Relaxed surfaces of In3Se4 (R-3m)

Miller indices refer to the conventional cell with roughly a = 4.0 Å, c = 39.0 Å. A slab's termination, or an adsorbate's site, needn't be the most stable one. Unless it was free, the lattice is the bulk crystal's, which may come from another functional.

A (0001) slab (In3Se4), relaxed in r2SCAN+rVV10:
7
Lattice="3.9966 0 0 -1.9983 3.4612 0 0 0 24.0607" pbc="T T F"
Se 0 0 7.163
In 0 2.307 8.467
Se 1.998 1.154 10.395
In 0 0 12.03
Se 0 2.307 13.666
In 1.998 1.154 15.594
Se 0 0 16.897
